Relaxed crystal structures

CsReF8 (P4/nmm), relaxed in r2SCAN:
{"group": "P4/nmm", "origin": 2, "cell": {"a": 7.869, "c": 5.11}, "sites": [["Cs", "2a", 0.75, 0.25, 0], ["Re", "2c", 0.25, 0.25, 0.386], ["F", "8i", 0.25, 0.0467, 0.5833], ["F", "8j", 0.1067, 0.1067, 0.1822]]}

CsAs2F7 (C2/m), relaxed in r2SCAN:
{"group": "C2/m", "cell": {"a": 7.463, "b": 7.088, "c": 7.462, "beta": 111.4}, "sites": [["Cs", "2b", 0, 0.5, 0], ["As", "4i", 0.154, 0, 0.3126], ["F", "2a", 0, 0, 0], ["F", "8j", 0.2811, 0.1819, 0.252], ["F", "4i", 0.3258, 0, 0.5528]]}

CsSb2F7 (C2/m), relaxed in r2SCAN:
{"group": "C2/m", "cell": {"a": 7.811, "b": 7.031, "c": 7.51, "beta": 110.47}, "sites": [["Cs", "2b", 0, 0.5, 0], ["Sb", "4i", 0.1479, 0, 0.3168], ["F", "2a", 0, 0, 0], ["F", "8j", 0.2807, 0.1964, 0.2399], ["F", "4i", 0.3469, 0, 0.5641]]}

CsAl2F7 (P4/mmm), relaxed in r2SCAN:
{"group": "P4/mmm", "cell": {"a": 3.627, "c": 21.037}, "sites": [["Cs", "2h", 0.5, 0.5, 0.0864], ["Al", "2g", 0, 0, 0.244], ["Al", "2g", 0, 0, 0.4147], ["F", "1a", 0, 0, 0], ["F", "2g", 0, 0, 0.16], ["F", "4i", 0, 0.5, 0.2447], ["F", "2g", 0, 0, 0.3295], ["F", "4i", 0, 0.5, 0.4148], ["F", "1b", 0, 0, 0.5]]}

CsTi2F7 (P4/mmm), relaxed in r2SCAN:
{"group": "P4/mmm", "cell": {"a": 3.932, "c": 21.877}, "sites": [["Cs", "2h", 0.5, 0.5, 0.0834], ["Ti", "2g", 0, 0, 0.2311], ["Ti", "2g", 0, 0, 0.4103], ["F", "1a", 0, 0, 0], ["F", "2g", 0, 0, 0.1444], ["F", "4i", 0, 0.5, 0.2287], ["F", "2g", 0, 0, 0.3188], ["F", "4i", 0, 0.5, 0.4094], ["F", "1b", 0, 0, 0.5]]}

Cs3AsF6 (C2/m), relaxed in r2SCAN:
{"group": "C2/m", "cell": {"a": 6.184, "b": 6.375, "c": 22.985, "beta": 88.08}, "sites": [["Cs", "4i", 0.7421, 0, 0.0638], ["Cs", "4i", 0.2264, 0, 0.1926], ["Cs", "4i", 0.7131, 0, 0.3198], ["As", "4i", 0.2014, 0, 0.426], ["F", "4i", 0.2419, 0, 0.0647], ["F", "4i", 0.726, 0, 0.1912], ["F", "4i", 0.2022, 0, 0.3223], ["F", "8j", 0.3948, 0.1983, 0.4109], ["F", "4i", 0.2624, 0, 0.5003]]}

CsAs2F7 (P-1), relaxed in r2SCAN:
{"group": "P-1", "cell": {"a": 6.73, "b": 4.872, "c": 12.596, "alpha": 85.88, "beta": 70.53, "gamma": 87.33}, "sites": [["Cs", "2i", 0.7037, 0.7894, 0.1522], ["As", "2i", 0.1825, 0.2702, 0.1959], ["As", "2i", 0.7018, 0.724, 0.5318], ["F", "2i", 0.3961, 0.2104, 0.0732], ["F", "2i", 0.191, 0.6309, 0.1749], ["F", "2i", 0.4142, 0.3073, 0.2625], ["F", "2i", 0.0579, 0.2636, 0.4464], ["F", "2i", 1.0106, 1.2799, 0.1041], ["F", "2i", 0.3626, 0.9287, 0.4436], ["F", "2i", 0.8165, 0.7935, 0.3849]]}

CsAs2F7 (C2/m), relaxed in r2SCAN:
{"group": "C2/m", "cell": {"a": 6.568, "b": 6.891, "c": 16.716, "beta": 88.91}, "sites": [["Cs", "4i", 0.7529, 0, 0.0891], ["As", "4i", 0.2417, 0, 0.2177], ["As", "4i", 0.7962, 0, 0.4138], ["F", "4i", 0.2269, 0, 0.0854], ["F", "8j", 0.4214, 0.1861, 0.1971], ["F", "4i", 0.3118, 0, 0.319], ["F", "4i", 0.7911, 0, 0.3101], ["F", "8j", 0.6189, 0.1852, 0.425]]}

CsMn2F5 (Pmmm), relaxed in r2SCAN:
{"group": "Pmmm", "cell": {"a": 4.429, "b": 4.104, "c": 13.283}, "sites": [["Cs", "2t", 0.5, 0.5, 0.3332], ["Mn", "1b", 0.5, 0, 0], ["Mn", "2q", 0, 0, 0.1723], ["Mn", "1c", 0, 0, 0.5], ["F", "1a", 0, 0, 0], ["F", "1f", 0.5, 0.5, 0], ["F", "2s", 0.5, 0, 0.161], ["F", "2r", 0, 0.5, 0.1789], ["F", "2q", 0, 0, 0.3353], ["F", "1d", 0.5, 0, 0.5], ["F", "1g", 0, 0.5, 0.5]]}

Cs3Mn4F12 (P4/mmm), relaxed in r2SCAN:
{"group": "P4/mmm", "cell": {"a": 4.21, "c": 16.936}, "sites": [["Cs", "1a", 0, 0, 0], ["Cs", "2g", 0, 0, 0.2612], ["Mn", "2h", 0.5, 0.5, 0.1309], ["Mn", "2h", 0.5, 0.5, 0.3869], ["F", "1c", 0.5, 0.5, 0], ["F", "1d", 0.5, 0.5, 0.5], ["F", "2h", 0.5, 0.5, 0.261], ["F", "4i", 0, 0.5, 0.129], ["F", "4i", 0, 0.5, 0.381]]}

Cs4Al3F13 (P4/mmm), relaxed in r2SCAN:
{"group": "P4/mmm", "cell": {"a": 3.714, "c": 23.127}, "sites": [["Cs", "2h", 0.5, 0.5, 0.0785], ["Cs", "2h", 0.5, 0.5, 0.3594], ["Al", "2g", 0, 0, 0.2188], ["Al", "1b", 0, 0, 0.5], ["F", "1a", 0, 0, 0], ["F", "2g", 0, 0, 0.1429], ["F", "4i", 0, 0.5, 0.2188], ["F", "2g", 0, 0, 0.2948], ["F", "2g", 0, 0, 0.4241], ["F", "2e", 0, 0.5, 0.5]]}

CsB2F7 (P-1), relaxed in PBEsol:
{"group": "P-1", "cell": {"a": 7.468, "b": 6.936, "c": 10.411, "alpha": 79.99, "beta": 84.29, "gamma": 135.26}, "sites": [["Cs", "2i", 0.067, 0.324, 0.3], ["B", "2i", 0.5457, 0.2326, 0.1395], ["B", "2i", 0.6301, 0.4515, 0.3583], ["F", "2i", 0.7226, 0.3876, 0.0096], ["F", "2i", 0.7284, 0.4491, 0.2221], ["F", "2i", 0.3387, 0.1951, 0.1542], ["F", "2i", 0.4764, -0.0108, 0.2056], ["F", "2i", 0.6482, 0.6666, 0.3208], ["F", "2i", 0.369, 0.1779, 0.4239], ["F", "2i", 0.8045, 0.5139, 0.427]]}

Cs2BF3(BF4)2 (C2), relaxed in PBEsol:
{"group": "C2", "cell": {"a": 10.497, "b": 6.254, "c": 11.595, "beta": 117.55}, "sites": [["Cs", "4c", 0.41, 0, 0.2185], ["B", "4c", 0.2378, 0.5224, 0.1833], ["B", "2b", 0, -0.0081, 0.5], ["F", "4c", 0.2226, 0.598, 0.0635], ["F", "4c", 0.3867, 0.4861, 0.2664], ["F", "4c", 0.1625, 0.331, 0.1671], ["F", "4c", 0.1884, 0.6784, 0.24], ["F", "2b", 0, 0.2047, 0.5], ["F", "4c", 0.1086, 0.8856, 0.4991]]}

CsAs2F7 (P2/c), relaxed in PBEsol:
{"group": "P2/c", "cell": {"a": 7.119, "b": 7.192, "c": 8.488, "beta": 113.41}, "sites": [["Cs", "2e", 0, 0.2228, 0.25], ["As", "4g", 0.3127, 0.2704, 0.9169], ["F", "2e", 0, 0.8032, 0.25], ["F", "4g", 0.1893, 0.4186, 0.0109], ["F", "4g", 0.2895, 0.0684, 0.0268], ["F", "4g", 0.4424, 0.3196, 0.4099]]}

Cs4Al3F13 (P4/mmm), relaxed in LDA:
{"group": "P4/mmm", "cell": {"a": 3.65, "c": 22.475}, "sites": [["Cs", "2h", 0.5, 0.5, 0.0775], ["Cs", "2h", 0.5, 0.5, 0.359], ["Al", "2g", 0, 0, 0.218], ["Al", "1b", 0, 0, 0.5], ["F", "1a", 0, 0, 0], ["F", "2g", 0, 0, 0.1402], ["F", "4i", 0, 0.5, 0.218], ["F", "2g", 0, 0, 0.2958], ["F", "2g", 0, 0, 0.4222], ["F", "2e", 0, 0.5, 0.5]]}
